Relaxed point defects in Al5Te3Sb3 (Cm)

Each is one defect in a periodic cell, named by the atoms that it adds and removes. Nearby atoms may have rearranged, and its site needn't be the most stable one. Unless it was free, the lattice is the bulk crystal's, which may come from another functional.

One interstitial Sb atom (Al25Sb16Te15, charge -3), relaxed in r2SCAN:
56
Lattice="-9.9361 0 7.0471 -8.6774 6.4556 -7.0232 -8.6774 -6.4556 -7.0232" pbc="T T T"
Te -17.559 0.015 -11.488
Al -15.049 0.127 -10.566
Sb -14.674 0.138 -7.972
Te -11.275 -2.096 -7.887
Te -18.682 -2.038 -7.89
Te -11.266 2.015 -7.866
Sb -22.147 0.005 -7.79
Te -18.783 2.066 -7.817
Al -16.07 -1.949 -7.288
Al -12.427 -4.388 -7.125
Al -16.204 2.069 -7.086
Al -12.433 4.311 -7.119
Sb -16.036 -1.821 -4.626
Sb -23.669 2.176 -4.638
Te -19.998 0.067 -4.473
Sb -12.468 4.227 -4.465
Sb -12.585 -4.387 -4.414
Sb -8.916 -2.154 -4.357
Sb -23.656 -2.028 -4.373
Te -12.473 -0.063 -4.42
Sb -8.747 2.113 -4.424
Sb -16.271 2.169 -4.404
Sb -18.541 -3.448 -4.289
Al -10.118 -4.323 -3.454
Al -20.947 -2.255 -3.502
Al -13.748 2.115 -3.531
Al -21.267 2.154 -3.48
Al -6.205 2.171 -3.541
Al -9.989 4.272 -3.487
Al -6.436 -2.374 -3.422
Al -13.76 -2.237 -3.353
Al -17.548 0.031 -3.412
Al -17.421 4.348 -3.404
Al -13.73 6.315 -3.367
Al -10.065 0.045 -3.289
Al -16.338 -4.214 -2.914
Te -13.63 2.147 -0.94
Te -6.315 2.105 -0.863
Te -6.354 -2.096 -0.786
Sb -17.202 -0.109 -0.806
Sb -2.332 -0.063 -0.769
Te -17.48 4.335 -0.753
Te -13.699 -1.931 -0.739
Sb -9.642 0.019 -0.694
Al -15.005 -4.288 -0.635
Te -17.698 -4.592 -0.432
Al -18.617 1.995 -0.076
Al -14.865 4.348 -0.056
Al -18.657 -2.19 -0.025
Al -11.144 -2.018 -0.014
Al -10.928 2.119 0.264
Sb -12.606 1.865 2.308
Te -7.462 -0.047 2.602
Sb -11.245 -2.179 2.674
Te -15.23 -0.224 2.678
Al -12.744 -0.258 3.736

One interstitial Sb atom (Al25Sb16Te15, charge +2, atomic moments summing to 0.5 μB), relaxed in r2SCAN:
56
Lattice="-9.9361 0 7.0471 -8.6774 6.4556 -7.0232 -8.6774 -6.4556 -7.0232" pbc="T T T"
Te -17.43 -0.122 -10.969
Al -22.419 0.011 -10.416
Al -14.78 0.013 -10.402
Te -11.234 -2.023 -7.884
Te -11.202 1.998 -7.888
Te -18.742 -2.052 -7.78
Sb -22.02 -0.022 -7.832
Sb -14.593 0.064 -7.807
Te -18.697 2.074 -7.801
Al -16.111 -1.991 -7.194
Al -12.502 -4.226 -7.078
Al -16.114 2.103 -7.124
Al -12.463 4.156 -7.043
Sb -9.234 -5.441 -6.604
Sb -16.152 -2.039 -4.517
Te -19.906 0.004 -4.5
Te -12.437 0.009 -4.507
Sb -8.719 2.1 -4.454
Sb -23.619 2.179 -4.46
Sb -12.474 -4.299 -4.403
Sb -23.606 -2.155 -4.443
Sb -8.709 -2.136 -4.432
Sb -16.192 2.149 -4.428
Sb -12.492 4.288 -4.386
Al -17.337 -4.27 -3.773
Al -21.115 -2.124 -3.488
Al -13.677 -2.101 -3.483
Al -6.211 -2.126 -3.484
Al -21.119 2.148 -3.498
Al -13.705 2.107 -3.467
Al -6.229 2.165 -3.484
Al -17.372 4.333 -3.479
Al -9.99 -4.232 -3.416
Al -17.473 0.03 -3.392
Al -10.01 -0.007 -3.387
Al -10.054 4.088 -3.356
Te -17.14 -3.943 -1.154
Sb -2.785 -0.036 -0.973
Te -13.663 -1.98 -0.823
Te -6.304 -2.025 -0.832
Sb -9.637 0.048 -0.795
Sb -17.086 0.117 -0.799
Te -13.757 2.039 -0.822
Te -6.357 2.104 -0.841
Te -17.436 4.484 -0.826
Al -14.669 -4.342 -0.111
Al -11.083 -2.026 -0.107
Al -18.596 -1.889 -0.075
Al -11.174 2.061 -0.106
Al -18.569 2.161 -0.1
Al -14.841 4.396 -0.11
Te -14.955 0.017 2.534
Te -7.464 -0.031 2.461
Sb -11.185 -2.162 2.584
Sb -11.223 2.168 2.577
Al -12.458 -0.009 3.454

One interstitial Sb atom (Al25Sb16Te15, charge -2, atomic moments summing to 0.4 μB), relaxed in r2SCAN:
56
Lattice="-9.9361 0 7.0471 -8.6774 6.4556 -7.0232 -8.6774 -6.4556 -7.0232" pbc="T T T"
Te -17.529 0.036 -11.512
Al -15.055 0.087 -10.515
Te -11.287 -2.106 -7.899
Te -18.667 -2.049 -7.886
Sb -14.684 0.078 -7.918
Te -11.269 2.018 -7.869
Sb -22.157 0.004 -7.8
Te -18.78 2.05 -7.825
Al -16.07 -2.018 -7.189
Al -12.425 -4.403 -7.134
Al -16.2 2.048 -7.096
Al -12.435 4.312 -7.106
Sb -15.969 -1.938 -4.498
Te -19.985 0.067 -4.484
Te -12.378 0.07 -4.488
Sb -23.667 2.175 -4.525
Sb -12.56 -4.342 -4.426
Sb -8.913 -2.148 -4.37
Sb -23.655 -2.029 -4.382
Sb -16.263 2.133 -4.417
Sb -8.724 2.149 -4.429
Sb -12.468 4.291 -4.447
Sb -18.66 -3.452 -4.347
Al -10.099 -4.324 -3.454
Al -21.002 -2.234 -3.519
Al -13.56 -2.063 -3.459
Al -21.212 2.156 -3.477
Al -13.745 2.172 -3.538
Al -6.199 2.178 -3.53
Al -9.975 4.302 -3.491
Al -6.446 -2.32 -3.413
Al -17.53 -0.023 -3.413
Al -17.421 4.313 -3.428
Al -13.753 6.39 -3.376
Al -10.003 0.076 -3.292
Al -16.546 -4.279 -2.96
Te -13.663 2.124 -0.94
Te -6.313 2.063 -0.863
Te -6.359 -2.103 -0.775
Te -13.743 -1.993 -0.819
Sb -17.198 -0.094 -0.803
Sb -2.32 -0.072 -0.763
Te -17.48 4.333 -0.78
Sb -9.683 0.009 -0.688
Te -17.649 -4.559 -0.495
Al -14.992 -4.338 -0.314
Al -18.621 2.003 -0.079
Al -14.877 4.346 -0.065
Al -18.676 -2.146 -0.036
Al -11.18 -2.048 -0.048
Al -11.039 2.109 0.162
Sb -12.578 1.826 2.329
Sb -11.242 -2.177 2.644
Te -7.482 -0.052 2.581
Te -15.221 -0.207 2.653
Al -12.749 -0.293 3.75

One interstitial Al atom (Al26Sb15Te15, charge +3), loosely relaxed in r2SCAN:
56
Lattice="-9.9361 0 7.0471 -8.6774 6.4556 -7.0232 -8.6774 -6.4556 -7.0232" pbc="T T T"
Te -17.379 -0.044 -11.5
Al -14.948 -0.033 -10.394
Sb -22.382 -0.035 -7.899
Te -18.591 2.132 -7.864
Te -18.606 -2.205 -7.849
Te -11.221 -2.07 -7.837
Sb -14.561 -0.039 -7.805
Te -11.217 2.005 -7.848
Al -12.353 -4.409 -7.127
Al -12.347 4.34 -7.121
Al -15.945 -2.11 -7.04
Al -19.924 -0.028 -7.021
Al -15.941 2.033 -7.036
Te -12.452 -0.041 -4.478
Sb -12.445 -4.32 -4.426
Sb -23.631 -2.188 -4.359
Sb -16.145 -2.199 -4.378
Sb -8.722 -2.154 -4.407
Sb -23.631 2.12 -4.357
Sb -16.151 2.13 -4.374
Sb -8.723 2.078 -4.41
Sb -12.441 4.245 -4.421
Te -19.868 -0.035 -4.337
Al -9.939 -4.351 -3.573
Al -9.938 4.273 -3.559
Al -13.684 6.42 -3.531
Al -17.365 -4.355 -3.423
Al -21.149 -2.281 -3.419
Al -13.647 -2.166 -3.442
Al -6.231 -2.157 -3.437
Al -10.027 -0.035 -3.373
Al -13.649 2.091 -3.447
Al -6.231 2.087 -3.447
Al -21.147 2.222 -3.428
Al -17.369 4.291 -3.418
Al -17.305 -0.036 -3.34
Te -17.439 -4.452 -0.774
Te -6.269 -2.068 -0.785
Te -13.728 -2.036 -0.791
Sb -9.636 -0.032 -0.771
Te -13.732 1.959 -0.796
Te -6.271 1.992 -0.795
Te -17.443 4.383 -0.768
Sb -17.126 -0.036 -0.744
Sb -2.204 -0.033 -0.741
Al -18.577 -2.116 -0.063
Al -18.577 2.045 -0.063
Al -14.907 -4.269 0.005
Al -11.194 -2.005 0
Al -11.202 1.934 0.002
Al -14.905 4.2 0.002
Te -14.936 -0.04 2.587
Te -7.495 -0.036 2.561
Sb -11.195 -2.13 2.664
Sb -11.195 2.071 2.666
Al -12.518 -0.028 3.722

One interstitial Al atom (Al26Sb15Te15, charge +2, atomic moments summing to 0.3 μB), loosely relaxed in r2SCAN:
56
Lattice="-9.9361 0 7.0471 -8.6774 6.4556 -7.0232 -8.6774 -6.4556 -7.0232" pbc="T T T"
Te -17.366 -0.021 -11.532
Al -14.947 -0.025 -10.397
Te -18.533 2.181 -7.969
Te -18.633 -2.169 -7.855
Sb -22.388 -0.09 -7.886
Te -11.242 -2.111 -7.776
Sb -14.573 -0.048 -7.808
Te -11.225 1.987 -7.837
Al -12.366 -4.436 -7.085
Al -15.977 -2.107 -7.051
Al -15.938 2.05 -7.069
Al -12.341 4.332 -7.12
Al -19.923 0.07 -6.961
Sb -8.71 -2.106 -4.456
Te -12.454 -0.032 -4.474
Sb -12.437 -4.338 -4.398
Sb -16.148 -2.187 -4.383
Sb -23.619 2.122 -4.361
Sb -16.154 2.128 -4.4
Sb -8.726 2.1 -4.404
Sb -12.44 4.248 -4.422
Sb -23.623 -2.194 -4.341
Te -19.908 -0.121 -4.264
Al -9.899 -4.298 -3.627
Al -9.932 4.311 -3.552
Al -6.233 -2.153 -3.453
Al -13.688 6.41 -3.5
Al -17.368 -4.345 -3.428
Al -13.645 -2.17 -3.449
Al -17.327 -0.026 -3.353
Al -10.024 -0.016 -3.375
Al -13.658 2.102 -3.441
Al -6.234 2.094 -3.431
Al -21.131 2.181 -3.424
Al -17.359 4.292 -3.426
Al -21.159 -2.316 -3.345
Te -17.438 -4.442 -0.778
Te -13.713 -2.083 -0.794
Te -6.256 -2.064 -0.798
Sb -17.113 -0.019 -0.765
Sb -9.659 -0.01 -0.772
Sb -2.21 -0.042 -0.751
Te -13.745 1.931 -0.785
Te -6.283 1.987 -0.779
Te -17.444 4.369 -0.774
Al -18.571 -2.091 -0.095
Al -18.583 2.043 -0.058
Al -14.896 -4.314 -0.001
Al -11.168 -2.022 -0.015
Al -11.21 1.966 0.008
Al -14.907 4.174 0.018
Te -14.934 -0.029 2.589
Te -7.49 -0.025 2.556
Sb -11.191 -2.163 2.656
Sb -11.205 2.06 2.675
Al -12.509 -0.049 3.712

Te in place of one Al atom (Al24Sb15Te16, charge +3), loosely relaxed in r2SCAN:
55
Lattice="-9.9361 0 7.0471 -8.6774 6.4556 -7.0232 -8.6774 -6.4556 -7.0232" pbc="T T T"
Te -17.407 -0.013 -11.536
Al -14.904 -0.074 -10.653
Sb -14.762 -0.33 -8.013
Te -12.06 -1.633 -7.898
Te -18.469 2.001 -7.863
Te -11.223 2.159 -7.856
Te -18.683 -2.045 -7.793
Sb -22.013 -0.013 -7.834
Al -12.514 -4.253 -7.152
Al -15.864 2.045 -7.053
Al -12.261 4.53 -7.084
Al -16.17 -2.388 -7.033
Sb -23.653 -2.237 -4.551
Te -12.488 0.018 -4.491
Sb -12.439 -4.284 -4.446
Sb -16.141 -2.189 -4.351
Te -19.9 -0.004 -4.419
Sb -23.554 2.125 -4.4
Sb -16.129 2.096 -4.387
Sb -8.739 2.173 -4.419
Sb -12.428 4.359 -4.409
Sb -8.696 -2.069 -4.207
Al -9.943 -4.349 -3.492
Al -6.242 2.096 -3.496
Al -21.055 2.187 -3.455
Al -13.626 2.183 -3.465
Al -17.375 4.3 -3.53
Al -13.713 -6.417 -3.404
Al -17.382 -4.351 -3.433
Al -6.099 -2.158 -3.446
Al -21.259 -2.073 -3.441
Al -13.625 -2.145 -3.433
Al -17.444 -0.04 -3.393
Al -10.089 0.128 -3.365
Al -9.947 4.332 -3.436
Te -17.412 4.394 -0.878
Te -17.246 -4.589 -0.755
Te -6.178 -2.084 -0.79
Te -13.616 -2.039 -0.793
Sb -9.647 -0.001 -0.777
Sb -2.206 0.209 -0.797
Te -6.371 1.828 -0.849
Te -13.693 2.016 -0.829
Sb -16.977 0.07 -0.739
Al -14.816 4.358 -0.184
Al -14.682 -4.361 -0.059
Te -18.695 -2.107 -0.059
Al -11.029 -2.127 -0.081
Al -18.612 2.137 -0.051
Al -11.127 2.079 -0.011
Te -14.915 -0.022 2.545
Te -7.489 -0.004 2.528
Sb -11.195 -2.11 2.598
Sb -11.234 2.206 2.713
Al -12.47 0.027 3.655

Al in place of one Te atom (Al26Sb15Te14, charge +1), relaxed in r2SCAN:
55
Lattice="-9.9361 0 7.0471 -8.6774 6.4556 -7.0232 -8.6774 -6.4556 -7.0232" pbc="T T T"
Al -17.377 -0.021 -10.77
Al -14.686 0.049 -10.55
Al -22.35 0.003 -10.407
Sb -14.951 -0.003 -7.979
Te -11.238 2.025 -7.861
Te -18.674 2.05 -7.898
Te -18.728 -2.129 -7.809
Te -11.263 -2.039 -7.847
Sb -22.058 0.007 -7.799
Al -12.351 -4.381 -7.095
Al -16.164 -2.204 -7.092
Al -16.147 2.2 -7.073
Al -12.35 4.358 -7.082
Sb -8.706 -2.038 -4.465
Te -19.912 -0.021 -4.486
Te -12.502 -0.001 -4.538
Sb -23.548 2.251 -4.454
Sb -12.411 -4.304 -4.411
Sb -23.592 -2.209 -4.444
Sb -16.174 -2.149 -4.408
Sb -8.738 2.08 -4.436
Sb -16.192 2.156 -4.387
Sb -12.443 4.287 -4.398
Al -9.852 -4.205 -3.571
Al -13.663 -2.148 -3.481
Al -6.226 -2.092 -3.477
Al -13.682 2.137 -3.466
Al -6.249 2.121 -3.472
Al -21.052 2.158 -3.455
Al -9.911 4.232 -3.47
Al -17.381 -4.315 -3.433
Al -21.094 -2.16 -3.439
Al -17.458 0.001 -3.405
Al -10.051 0.009 -3.419
Al -17.376 4.345 -3.418
Te -17.442 -4.391 -0.778
Te -13.716 -2.03 -0.831
Te -6.258 -2.014 -0.823
Sb -17.11 0.009 -0.813
Sb -9.691 -0.018 -0.819
Te -13.725 2.01 -0.813
Te -6.26 2.007 -0.825
Sb -2.187 -0.019 -0.685
Te -17.438 4.418 -0.749
Al -14.837 -4.359 -0.123
Al -11.134 -2.075 -0.082
Al -18.578 -2.04 -0.102
Al -18.572 2.068 -0.073
Al -14.825 4.361 -0.115
Al -11.159 2.019 -0.032
Sb -11.184 -2.122 2.627
Te -14.88 0.016 2.597
Te -7.472 0.012 2.571
Sb -11.217 2.103 2.661
Al -12.453 -0.017 3.751

Al in place of one Te atom (Al26Sb15Te14, charge +3), relaxed in r2SCAN:
55
Lattice="-9.9361 0 7.0471 -8.6774 6.4556 -7.0232 -8.6774 -6.4556 -7.0232" pbc="T T T"
Te -17.418 0.045 -11.498
Al -14.942 0.033 -10.505
Te -18.579 -2.027 -7.929
Te -11.208 -1.994 -7.872
Sb -14.598 -0.003 -7.897
Sb -22.254 0.077 -7.944
Al -19.604 0.579 -7.881
Te -11.156 2.061 -7.88
Al -12.304 -4.34 -7.15
Al -15.979 -2.066 -7.063
Al -12.274 4.399 -7.137
Al -8.672 -2.118 -6.989
Al -15.667 2.111 -6.933
Te -19.823 0.09 -4.591
Te -12.424 0.032 -4.508
Sb -12.407 -4.282 -4.435
Sb -23.58 -2.12 -4.394
Sb -16.148 -2.117 -4.401
Sb -8.685 2.099 -4.443
Sb -23.597 2.193 -4.384
Sb -12.415 4.321 -4.443
Sb -16.161 2.168 -4.324
Sb -8.803 -2.27 -4.227
Al -9.892 4.289 -3.595
Al -21.07 -2.09 -3.489
Al -13.629 -2.11 -3.522
Al -21.096 2.188 -3.476
Al -13.617 2.165 -3.467
Al -6.195 2.162 -3.472
Al -17.364 -4.277 -3.44
Al -6.248 -2.125 -3.432
Al -10.002 -0.001 -3.39
Al -17.343 4.381 -3.427
Al -17.415 -0.006 -3.345
Al -10.04 -4.493 -3.154
Te -13.728 -1.983 -0.858
Te -17.418 -4.399 -0.784
Te -6.224 -1.979 -0.773
Sb -2.151 0.039 -0.782
Sb -9.596 0.132 -0.787
Te -13.689 2.042 -0.815
Te -6.234 2.062 -0.813
Te -17.375 4.442 -0.768
Sb -17.125 -0.061 -0.734
Al -18.506 2.081 -0.085
Al -14.88 -4.239 -0.025
Al -11.159 2.128 -0.022
Al -14.802 4.314 -0.033
Al -11.345 -1.561 0.112
Te -7.515 0.039 2.515
Te -14.953 -0.003 2.575
Sb -11.196 2.178 2.648
Sb -11.186 -2.094 2.685
Al -5.043 0.039 3.46
Al -12.516 0.059 3.682

Al in place of one Te atom (Al26Sb15Te14, charge -3), loosely relaxed in r2SCAN:
55
Lattice="-9.9361 0 7.0471 -8.6774 6.4556 -7.0232 -8.6774 -6.4556 -7.0232" pbc="T T T"
Al -17.394 0.005 -12.512
Al -15.648 -0.006 -10.571
Al -22.375 -0.002 -10.43
Sb -14.684 -0.019 -7.996
Te -18.625 -2.033 -7.867
Te -18.626 2.049 -7.868
Te -11.194 -2.068 -7.823
Sb -22.072 -0.001 -7.814
Te -11.193 2.077 -7.822
Al -16.089 -2.041 -7.11
Al -16.085 2.021 -7.116
Al -12.37 -4.358 -7.029
Al -12.364 4.378 -7.032
Sb -16.141 -2.137 -4.394
Te -19.903 0.007 -4.426
Te -12.441 -0.005 -4.419
Sb -16.143 2.116 -4.405
Sb -12.33 4.339 -4.352
Sb -12.345 -4.338 -4.345
Sb -8.795 -2.291 -4.329
Sb -23.667 -2.042 -4.341
Sb -23.684 2.017 -4.323
Sb -8.79 2.286 -4.325
Al -9.627 -4.926 -3.633
Al -9.62 4.943 -3.645
Al -6.251 -2.206 -3.496
Al -13.62 2.198 -3.464
Al -6.24 2.185 -3.514
Al -17.388 4.276 -3.454
Al -17.382 -4.3 -3.45
Al -13.626 -2.195 -3.441
Al -21.154 -2.148 -3.443
Al -9.905 0.001 -3.42
Al -21.167 2.157 -3.437
Al -17.447 -0.007 -3.349
Te -17.405 -4.399 -0.784
Te -13.685 -2.079 -0.773
Te -6.248 -2.09 -0.811
Sb -9.677 0.001 -0.786
Sb -2.258 0.017 -0.789
Te -13.665 2.062 -0.799
Te -6.244 2.079 -0.826
Te -17.391 4.349 -0.797
Sb -17.134 -0.01 -0.742
Al -11.07 -2.117 -0.089
Al -11.057 2.131 -0.107
Al -14.813 -4.399 0.018
Al -14.794 4.376 0.004
Al -18.562 -2.085 0.051
Al -18.565 2.06 0.053
Sb -11.226 -2.142 2.632
Te -14.979 -0.023 2.582
Te -7.509 -0.019 2.581
Sb -11.21 2.153 2.617
Al -12.516 0.023 3.647

Al in place of one Te atom (Al26Sb15Te14, charge +2, atomic moments summing to 0.4 μB), relaxed in r2SCAN:
55
Lattice="-9.9361 0 7.0471 -8.6774 6.4556 -7.0232 -8.6774 -6.4556 -7.0232" pbc="T T T"
Te -17.374 0.015 -11.572
Al -14.929 0.016 -10.468
Te -18.549 -1.937 -7.944
Sb -21.94 0.204 -7.882
Al -19.038 0.918 -7.881
Te -11.147 2.062 -7.856
Te -11.233 -2.026 -7.834
Sb -14.71 0.076 -7.838
Al -12.332 -4.383 -7.188
Al -15.956 -2.106 -7.107
Al -12.462 4.323 -7.14
Al -8.661 -2.1 -7.002
Al -16.418 1.9 -7.013
Sb -12.446 -4.279 -4.504
Te -19.836 0.026 -4.461
Te -12.433 0.049 -4.507
Sb -23.554 -2.117 -4.395
Sb -16.157 -2.121 -4.42
Sb -8.689 2.117 -4.445
Sb -23.596 2.185 -4.377
Sb -12.439 4.328 -4.442
Sb -8.796 -2.241 -4.279
Sb -16.19 2.133 -4.333
Al -9.902 4.313 -3.603
Al -13.67 -6.398 -3.483
Al -13.636 -2.108 -3.545
Al -13.651 2.174 -3.482
Al -6.188 2.156 -3.51
Al -17.345 -4.289 -3.443
Al -6.278 -2.161 -3.384
Al -21.069 -2.116 -3.428
Al -9.998 0.007 -3.398
Al -21.1 2.154 -3.447
Al -17.327 4.348 -3.413
Al -10.047 -4.471 -3.342
Al -17.412 -0.013 -3.298
Te -13.712 -1.958 -0.872
Te -6.245 2.013 -0.857
Te -17.382 -4.387 -0.785
Te -6.43 -2.201 -0.751
Sb -2.256 -0.07 -0.777
Sb -9.596 0.166 -0.785
Te -13.677 2.115 -0.812
Te -17.293 4.479 -0.763
Sb -17.105 -0.048 -0.698
Al -18.476 2.122 -0.08
Al -14.815 -4.25 -0.026
Al -11.142 2.186 -0.03
Al -14.671 4.461 -0.043
Al -11.322 -1.564 0.111
Te -14.961 -0.047 2.599
Te -7.47 0.019 2.564
Sb -11.174 -2.128 2.684
Sb -11.19 2.164 2.659
Al -12.508 0.024 3.669

Al in place of one Te atom (Al26Sb15Te14, charge -2, atomic moments summing to 0.3 μB), loosely relaxed in r2SCAN:
55
Lattice="-9.9361 0 7.0471 -8.6774 6.4556 -7.0232 -8.6774 -6.4556 -7.0232" pbc="T T T"
Al -17.458 0.008 -11.885
Al -15.228 -0.014 -10.67
Al -22.373 -0.002 -10.417
Sb -14.689 -0.014 -8.013
Te -18.654 -2.069 -7.884
Te -18.65 2.07 -7.904
Te -11.201 -2.07 -7.83
Sb -22.056 -0.001 -7.809
Te -11.193 2.061 -7.83
Al -16.091 2.035 -7.164
Al -12.367 -4.373 -7.055
Al -16.094 -2.055 -7.149
Al -12.357 4.367 -7.047
Te -19.91 -0.003 -4.451
Te -12.46 -0.007 -4.465
Sb -12.461 -4.28 -4.376
Sb -8.758 -2.15 -4.386
Sb -23.582 -2.131 -4.392
Sb -16.177 -2.121 -4.432
Sb -23.593 2.11 -4.379
Sb -16.175 2.109 -4.445
Sb -8.756 2.166 -4.379
Sb -12.445 4.28 -4.373
Al -9.848 -4.515 -3.631
Al -9.833 4.545 -3.611
Al -6.232 -2.177 -3.491
Al -13.681 2.139 -3.466
Al -6.228 2.16 -3.505
Al -17.365 -4.299 -3.448
Al -21.101 -2.17 -3.439
Al -13.689 -2.139 -3.449
Al -17.465 -0.001 -3.376
Al -9.972 0.01 -3.395
Al -21.109 2.164 -3.438
Al -17.368 4.282 -3.448
Te -17.4 -4.39 -0.789
Te -13.694 -2.052 -0.788
Te -6.246 -2.078 -0.821
Sb -17.112 -0.003 -0.777
Sb -9.675 0.001 -0.782
Te -13.686 2.041 -0.807
Te -6.248 2.06 -0.835
Te -17.397 4.375 -0.79
Sb -2.166 0.001 -0.647
Al -11.09 -2.096 -0.083
Al -11.089 2.099 -0.089
Al -14.808 -4.38 -0.037
Al -18.554 -2.068 -0.014
Al -18.552 2.061 -0.008
Al -14.799 4.367 -0.049
Sb -11.2 -2.13 2.642
Te -14.915 -0.015 2.622
Te -7.49 -0.014 2.58
Sb -11.192 2.123 2.635
Al -12.458 0.009 3.755

Al in place of one Sb atom (Al26Sb14Te15, charge -1, atomic moments summing to 0.4 μB), loosely relaxed in r2SCAN:
55
Lattice="-9.9361 0 7.0471 -8.6774 6.4556 -7.0232 -8.6774 -6.4556 -7.0232" pbc="T T T"
Te -17.406 -0.056 -11.514
Al -22.396 0.01 -10.395
Al -14.974 0.019 -10.421
Te -11.256 -2.06 -7.918
Te -11.207 2.066 -7.868
Te -18.647 -2.09 -7.838
Sb -22.082 0.023 -7.79
Sb -14.616 0.009 -7.822
Te -18.659 2.017 -7.85
Al -12.349 -4.374 -7.124
Al -16.061 -2.065 -7.117
Al -16.095 2.061 -7.114
Al -12.33 4.389 -7.107
Al -8.722 -2.021 -7.029
Al -8.719 -2.214 -4.467
Te -19.912 0.021 -4.476
Te -12.382 -0.029 -4.452
Sb -12.428 -4.332 -4.42
Sb -23.619 -2.113 -4.436
Sb -16.158 -2.13 -4.419
Sb -16.154 2.115 -4.415
Sb -8.689 2.143 -4.449
Sb -23.7 2.204 -4.396
Sb -12.432 4.314 -4.41
Al -17.387 -4.291 -3.46
Al -9.848 -4.276 -3.529
Al -13.641 -2.161 -3.474
Al -21.117 -2.149 -3.503
Al -13.635 2.124 -3.49
Al -21.168 2.171 -3.479
Al -6.187 2.161 -3.5
Al -17.389 4.287 -3.478
Al -9.928 4.285 -3.468
Al -6.374 -2.059 -3.388
Al -17.464 0.002 -3.365
Al -9.848 -0.036 -3.425
Te -17.456 -4.339 -0.812
Te -13.701 -2.062 -0.814
Sb -9.634 -0.056 -0.796
Sb -17.115 -0.022 -0.78
Sb -2.205 0.011 -0.791
Te -13.693 2.066 -0.832
Te -6.252 2.067 -0.84
Te -17.432 4.383 -0.829
Te -6.239 -2.071 -0.734
Al -14.89 -4.366 -0.077
Al -11.113 -2.116 -0.105
Al -18.555 2.048 -0.108
Al -11.106 2.032 -0.129
Al -14.852 4.393 -0.104
Sb -11.221 -2.138 2.598
Te -14.929 -0.011 2.586
Te -7.498 -0.005 2.57
Sb -11.205 2.129 2.578
Al -12.488 0.009 3.658

Te in place of one Sb atom (Al50Sb29Te31, charge +1), relaxed in r2SCAN:
110
Lattice="-4.9547 -12.9111 -7.028 -4.9547 12.9111 -7.028 13.6588 6.4556 -7.0519" pbc="T T T"
Sb -0.02 4.315 -18.506
Te 3.696 6.455 -18.545
Al 6.2 2.137 -17.569
Al 2.479 4.288 -17.563
Al 6.166 6.453 -17.592
Al 2.481 8.623 -17.563
Al 6.201 10.769 -17.57
Te 6.169 -2.058 -14.903
Sb -4.678 0.001 -14.854
Sb 2.764 0.008 -14.867
Te -1.276 2.062 -14.896
Te 6.187 2.079 -14.91
Te 2.422 4.413 -14.902
Sb -0.97 6.46 -14.865
Te 6.29 6.455 -14.931
Te 2.423 8.5 -14.901
Te 6.187 10.83 -14.911
Te 6.168 14.969 -14.903
Al 5.03 -4.379 -14.177
Al 1.312 -2.07 -14.168
Al -6.141 2.069 -14.171
Al 1.296 2.066 -14.16
Al -2.416 4.382 -14.167
Al 1.296 10.848 -14.158
Al 4.953 4.285 -14.126
Al 4.953 8.624 -14.125
Te 1.214 -6.46 -11.506
Sb -2.497 -4.317 -11.469
Sb 4.936 -4.316 -11.478
Sb -6.209 -2.163 -11.454
Sb 1.219 -2.144 -11.472
Sb 8.659 -2.134 -11.487
Te -2.501 -0.003 -11.503
Te 4.943 -0.004 -11.514
Sb 1.217 2.145 -11.467
Sb 8.667 2.14 -11.475
Sb -6.208 2.158 -11.454
Sb -2.501 4.317 -11.469
Sb 4.949 4.327 -11.451
Te -6.228 6.453 -11.497
Te 1.208 6.457 -11.505
Te 8.655 6.454 -11.528
Sb -2.508 8.599 -11.464
Sb 1.214 10.767 -11.464
Sb 8.667 10.772 -11.476
Te 4.941 12.91 -11.513
Sb 8.658 15.046 -11.486
Sb 4.948 8.585 -11.449
Al -0.003 -8.608 -10.508
Al 0.003 -4.308 -10.51
Al -3.7 -2.155 -10.501
Al 3.72 -2.151 -10.517
Al 3.719 2.14 -10.523
Al -3.699 2.151 -10.502
Al 11.171 2.151 -10.525
Al -0.003 4.304 -10.505
Al 7.464 4.303 -10.511
Al 11.12 6.455 -10.453
Al -0.009 8.607 -10.506
Al 7.465 8.607 -10.512
Al 3.715 10.769 -10.521
Al 11.17 10.758 -10.523
Al 3.718 15.06 -10.519
Al -3.768 -6.455 -10.427
Al 3.665 -6.456 -10.433
Al -0.044 -0.003 -10.428
Al 7.391 0.003 -10.434
Al -3.771 6.456 -10.425
Al 3.645 6.455 -10.417
Al -0.051 12.913 -10.426
Al 7.391 12.908 -10.434
Te -3.771 -10.855 -7.853
Te -0.048 -8.519 -7.854
Te -0.051 -4.39 -7.859
Te -3.77 -2.053 -7.856
Te 3.678 -2.058 -7.867
Te -3.771 2.055 -7.854
Te 3.683 2.063 -7.876
Te -0.052 4.394 -7.858
Te 7.399 4.396 -7.866
Sb 11.432 6.456 -7.853
Te -0.048 8.518 -7.853
Te 7.4 8.516 -7.867
Te 3.685 10.849 -7.875
Te -3.771 10.855 -7.853
Sb -3.451 -6.457 -7.828
Sb 0.274 0.004 -7.83
Sb 7.717 -0.004 -7.837
Sb -3.45 6.461 -7.827
Sb 3.992 6.454 -7.826
Al -4.906 -8.531 -7.135
Al -4.88 -4.377 -7.116
Al 2.533 -4.375 -7.135
Al -1.178 -2.066 -7.127
Al -1.18 2.07 -7.125
Al 6.263 2.072 -7.138
Al -4.879 4.381 -7.116
Al 2.535 4.377 -7.135
Al 9.985 4.38 -7.149
Al -4.907 8.533 -7.135
Al 2.539 8.534 -7.14
Al -1.186 10.843 -7.142
Te 2.451 -0.002 -4.471
Te -1.273 6.453 -4.467
Sb -1.271 -2.143 -4.432
Sb -1.271 2.142 -4.43
Sb 6.171 2.142 -4.44
Sb 2.45 4.311 -4.436
Al 1.231 -2.148 -3.478
Al 1.233 2.147 -3.479
